Relaxed surfaces of Ce3S4 (I-43d)

Miller indices refer to the conventional cell with roughly a = 8.5 Å. A slab's termination, or an adsorbate's site, needn't be the most stable one. Unless it was free, the lattice is the bulk crystal's, which may come from another functional.

A (211) slab (18 Ce and 24 S atoms, net moment 24 μB), relaxed in r2SCAN with the first 18 atoms held:
42
Lattice="7.518 0 0 0 12.2769 0 0 0 26.006" pbc="T T F"
S 3.39 0 11.128
S 7.149 6.138 11.128
S 4.643 8.304 11.334
S 0.884 10.112 11.334
S 2.36 3.069 11.856
S 6.119 3.069 11.856
Ce 0.626 0.767 12.299
Ce 4.386 5.371 12.299
S 2.137 7.043 13.106
S 5.896 11.373 13.106
Ce 6.892 8.44 13.185
Ce 3.133 9.975 13.185
Ce 4.386 1.535 13.628
Ce 0.626 4.604 13.628
S 2.137 0 14.672
S 5.896 6.138 14.672
S 7.149 2.165 14.878
S 3.39 3.973 14.878
S 2.436 1.779 7.953
S 6.195 4.36 7.953
S 7.405 9.02 8.396
S 3.646 9.395 8.396
Ce 5.549 6.939 8.813
Ce 1.79 11.476 8.813
S 6.981 0.802 9.531
Ce 4.522 2.603 9.479
Ce 0.763 3.535 9.478
S 3.222 5.336 9.531
Ce 1.896 7.775 10.096
Ce 5.654 10.64 10.096
S 1.121 9.151 15.703
S 4.881 9.264 15.704
Ce 3.103 6.762 15.84
Ce 6.862 11.654 15.84
Ce 1.904 2.311 16.653
Ce 5.663 3.827 16.654
S 4.561 1.071 16.859
S 0.802 5.067 16.859
Ce 6.722 7.424 16.999
Ce 2.963 10.991 16.999
S 0.862 0.13 18.085
S 4.621 6.009 18.085

A (211) slab (18 Ce and 24 S atoms, net moment 24 μB), relaxed in r2SCAN with the first 18 atoms held:
42
Lattice="7.518 0 0 0 12.2769 0 0 0 26.2121" pbc="T T F"
S 3.39 0 11.128
S 7.149 6.138 11.128
S 4.643 8.304 11.334
S 0.884 10.112 11.334
S 2.36 3.069 11.856
S 6.119 3.069 11.856
Ce 0.626 0.767 12.299
Ce 4.386 5.371 12.299
S 2.137 7.043 13.106
S 5.896 11.373 13.106
Ce 6.892 8.44 13.185
Ce 3.133 9.975 13.185
Ce 4.386 1.535 13.628
Ce 0.626 4.604 13.628
S 2.137 0 14.672
S 5.896 6.138 14.672
S 7.149 2.165 14.878
S 3.39 3.973 14.878
S 2.339 1.816 7.982
S 7.435 9.096 8.379
S 3.66 9.4 8.397
Ce 1.737 11.461 8.815
Ce 5.555 7.107 8.892
S 6.903 0.844 9.494
S 3.362 5.281 9.468
Ce 0.698 3.562 9.582
Ce 4.353 2.404 9.699
Ce 1.911 7.735 10.05
Ce 5.658 10.675 10.113
S 4.719 9.109 15.324
Ce 2.952 6.705 15.84
S 1.081 9.13 15.78
Ce 6.88 11.614 16.13
Ce 1.922 2.324 16.647
Ce 5.682 3.922 16.629
S 4.574 1.158 16.754
S 0.739 5.108 16.863
Ce 3.233 10.92 17.133
Ce 6.451 7.762 17.165
S 4.499 5.997 18.043
S 1.122 0.181 18.119
S 5.678 10.17 18.29

A (100) slab (18 Ce and 24 S atoms, net moment 23.7 μB), relaxed in r2SCAN with the first 16 atoms held:
42
Lattice="8.6811 0 0 0 8.6811 0 0 0 28.6016" pbc="T T F"
S 1.531 5.872 12.131
S 7.15 7.15 12.131
Ce 4.341 6.511 12.576
S 3.701 0.639 13.022
S 4.98 3.701 13.022
Ce 6.511 1.085 13.662
Ce 2.17 3.255 13.662
S 0.639 0.639 14.301
S 8.042 3.701 14.301
Ce 0 6.511 14.747
S 2.81 5.872 15.193
S 5.872 7.15 15.193
Ce 3.255 0 15.832
Ce 5.426 4.341 15.832
S 5.872 1.531 16.471
S 2.81 2.81 16.471
S 2.866 3.223 7.921
Ce 0.379 2.289 8.467
S 0.508 8.165 8.687
S 8.165 4.917 8.752
Ce 2.22 5.708 9.238
Ce 6.545 7.349 9.417
S 3.768 8.131 9.909
S 4.979 5.056 10.078
Ce 4.189 2.282 10.321
S 6.971 1.551 10.584
S 1.45 2.759 10.997
Ce 7.549 4.293 11.465
Ce 1.087 8.638 11.493
Ce 0 2.168 16.795
S 8.08 4.948 17.28
S 0.599 8.069 17.277
Ce 2.149 5.57 18.215
Ce 6.528 7.445 18.21
Ce 4.342 2.17 18.822
S 5.051 4.916 18.776
S 3.632 8.103 18.775
S 7.046 1.287 19.662
S 1.639 3.047 19.666
Ce 1.032 0.277 19.871
Ce 7.651 4.057 19.875
S 0.009 6.505 20.421

A (332) slab (36 Ce and 48 S atoms, net moment 47.9 μB), relaxed in r2SCAN with the first 32 atoms held:
84
Lattice="12.2769 0 0 0.0001 14.3959 0 0 0 28.0479" pbc="T T F"
S 9.208 1.618 12.145
S 3.069 8.816 12.144
S 2.165 0.076 12.417
S 10.112 7.274 12.417
Ce 10.742 4.253 12.69
Ce 1.535 11.451 12.69
Ce 2.302 2.945 12.921
S 6.139 6.082 12.855
Ce 9.975 10.143 12.921
S 6.139 13.28 12.855
S 5.234 2.039 13.342
S 7.043 9.237 13.342
Ce 11.51 0.327 13.384
Ce 0.767 7.525 13.384
S 3.069 5.544 13.995
S 9.208 12.742 13.995
S 8.304 4.002 14.268
S 3.973 11.2 14.268
Ce 7.673 0.982 14.54
Ce 4.604 8.18 14.54
S 0 2.81 14.705
S 0 10.008 14.705
Ce 8.44 6.871 14.772
Ce 3.837 14.069 14.772
Ce 5.371 4.253 15.234
S 11.373 5.965 15.193
Ce 6.906 11.451 15.235
S 0.904 13.163 15.193
S 3.069 2.272 15.846
S 9.208 9.47 15.846
S 10.112 0.73 16.119
S 2.165 7.928 16.119
S 11.505 4.104 7.956
S 0.772 11.302 7.956
S 2.689 1.053 8.515
S 9.588 8.251 8.515
S 2.007 6.665 8.77
S 10.27 13.863 8.77
Ce 1.638 3.575 9.076
Ce 10.639 10.772 9.076
Ce 9.9 2.245 9.281
Ce 2.377 9.443 9.281
Ce 11.454 6.532 9.522
Ce 0.823 13.729 9.521
S 7.037 1.247 9.715
S 5.24 8.445 9.715
S 9.025 4.866 10.331
S 3.252 12.064 10.331
Ce 4.471 0.535 10.65
S 4.103 3.535 10.602
Ce 7.806 7.733 10.65
S 8.175 10.733 10.602
S 12.262 2.068 10.937
S 0.015 9.266 10.937
Ce 3.765 6.297 11.074
Ce 8.512 13.495 11.074
Ce 6.911 3.5 11.574
S 0.889 5.239 11.565
Ce 5.366 10.698 11.574
S 11.388 12.437 11.565
Ce 1.638 4.78 16.425
Ce 10.639 11.979 16.425
S 6.132 6.828 16.518
S 6.145 14.026 16.518
Ce 10.063 3.76 16.599
Ce 2.214 10.958 16.599
Ce 0.679 0.986 16.974
Ce 11.597 8.184 16.974
S 7.266 2.811 17.307
S 5.011 10.01 17.307
S 9.288 6.448 17.859
S 2.989 13.646 17.859
Ce 4.682 1.718 18.13
S 4.085 4.607 18.15
Ce 7.595 8.916 18.13
S 8.192 11.805 18.15
Ce 8.262 0.274 18.32
S 0.001 3.346 18.253
Ce 4.015 7.472 18.32
S -0.001 10.544 18.253
Ce 6.856 5.267 18.758
Ce 5.421 12.465 18.758
S 6.141 0.387 20.114
S 6.136 7.585 20.114

A (111) slab (30 Ce and 40 S atoms, net moment 39.9 μB), relaxed in r2SCAN with the first 31 atoms held:
70
Lattice="12.2769 0 0 -6.1385 10.6321 0 0 0 29.5864" pbc="T T F"
Ce 7.673 1.772 12.545
Ce 3.837 3.101 12.545
Ce 6.906 5.759 12.545
S 0.904 4.066 12.802
S -3.069 7.816 12.802
S 2.165 9.382 12.802
S 0 0 13.025
Ce -1.535 5.316 13.798
Ce 2.302 6.645 13.798
Ce -0.767 9.303 13.798
S 3.069 0.728 14.055
S 10.112 2.294 14.055
S 5.234 7.61 14.055
S 6.138 3.544 14.278
Ce 0.767 2.215 15.051
Ce -4.604 8.86 15.051
Ce 3.836 10.189 15.051
S 7.042 0.522 15.308
S 3.069 4.272 15.308
S 8.304 5.838 15.308
S 0 7.088 15.531
Ce 4.604 1.772 16.304
Ce 8.44 3.101 16.304
Ce 5.371 5.759 16.304
S -0.904 4.066 16.561
S 3.069 7.816 16.561
S -2.165 9.382 16.561
S 0 0 16.784
Ce 1.535 5.316 17.557
Ce -2.302 6.645 17.557
Ce 0.767 9.303 17.557
S 6.931 0.964 7.914
S 3.508 4.148 7.914
S 7.977 5.521 7.914
Ce 4.51 1.723 8.865
Ce 8.53 3.044 8.865
Ce 5.376 5.865 8.865
S -0.937 4.209 9.083
S 2.962 7.716 9.083
S -2.025 9.339 9.083
Ce 1.636 5.138 9.861
Ce -2.508 6.646 9.861
Ce 0.871 9.481 9.861
S 9.424 0.718 10.378
S 2.048 2.112 10.378
S 6.943 7.803 10.379
S 6.138 3.544 10.49
Ce -0.763 2.347 11.319
Ce 4.487 8.797 11.319
Ce -3.724 10.119 11.319
S 0 7.088 11.522
S 5.273 0.547 11.595
S 9.167 4.293 11.596
S 3.976 5.792 11.595
S 6.139 3.544 17.982
S 9.126 0.497 18.08
S 2.006 2.48 18.08
S 7.284 7.655 18.08
Ce -0.867 2.107 18.701
Ce 4.747 8.828 18.701
Ce -3.88 10.33 18.701
S 0 7.088 19.094
S 5.067 0.544 19.219
S 9.273 4.116 19.219
S 4.076 5.972 19.218
Ce 7.468 1.951 19.928
Ce 4.095 3.189 19.928
Ce 6.853 5.492 19.928
S 0 0 20.361
S 6.138 3.544 21.765

A (321) slab (30 Ce and 40 S atoms, net moment 40 μB), relaxed in r2SCAN with the first 29 atoms held:
70
Lattice="7.518 0 0 -2.506 18.7532 0 0 0 28.5473" pbc="T T F"
Ce 0.627 13.897 11.902
S 4.643 5.908 12.089
S 3.39 15.285 12.089
S 0.884 7.684 12.43
Ce 4.386 2.846 12.482
S 3.39 9.849 12.637
Ce 1.88 17.581 13.062
Ce 0.626 1.842 13.642
S 2.137 4.335 13.59
S -0.369 15.877 13.797
Ce -0.627 5.693 13.932
Ce 0.626 10.381 13.932
S -1.399 12.725 13.932
S 2.36 12.725 13.932
Ce 3.133 7.2 14.222
S 5.896 8.587 14.409
S 4.643 17.964 14.409
S 3.39 0.986 14.75
Ce 4.386 14.902 14.802
S 5.896 3.152 14.957
Ce 4.386 10.884 15.382
S 2.137 16.391 15.91
Ce 0.626 13.898 15.962
S 2.137 9.179 16.117
Ce 3.132 3.684 16.252
S 1.107 6.028 16.252
S 4.866 6.028 16.252
Ce -0.626 17.749 16.252
Ce 5.639 0.502 16.542
S 6.106 2.658 8.061
S 4.49 17.802 8.897
Ce 5.485 5.09 9.337
S -0.11 7.21 9.309
Ce 3.318 15.255 9.296
Ce 4.52 0.605 9.388
S 3.64 7.575 9.387
Ce 0.581 1.783 9.676
S 3.136 3.328 9.711
S 2.36 12.538 9.809
Ce 1.752 9.518 10.202
S -1.638 14.371 10.171
S 1.027 16.632 10.263
Ce 1.902 5.658 10.741
S -0.519 10.933 11.246
Ce 5.668 8.428 11.305
S -0.365 3.888 11.401
Ce -1.767 17.035 11.413
S 2.419 0.681 11.628
S 6.149 0.716 11.668
Ce 4.44 12.428 11.669
S 0.851 1.849 16.665
S -0.372 11.241 16.674
S 3.409 13.06 17.039
Ce -0.719 8.375 17.135
S -1.618 15.163 17.201
Ce 6.89 4.164 17.532
Ce 2.819 7.134 18.228
S 4.779 2.519 18.35
S 4.525 9.733 18.43
Ce 1.931 11.002 18.438
Ce 3.13 15.628 18.536
S 5.015 18.044 18.683
Ce 5.671 12.524 18.753
S 1.166 17.857 18.769
S 1.853 4.367 19.017
Ce 2.208 1.545 19.083
S 0.802 13.727 19.144
S 0.85 8.64 19.442
Ce -0.787 16.049 19.731
S 4.655 14.402 20.552
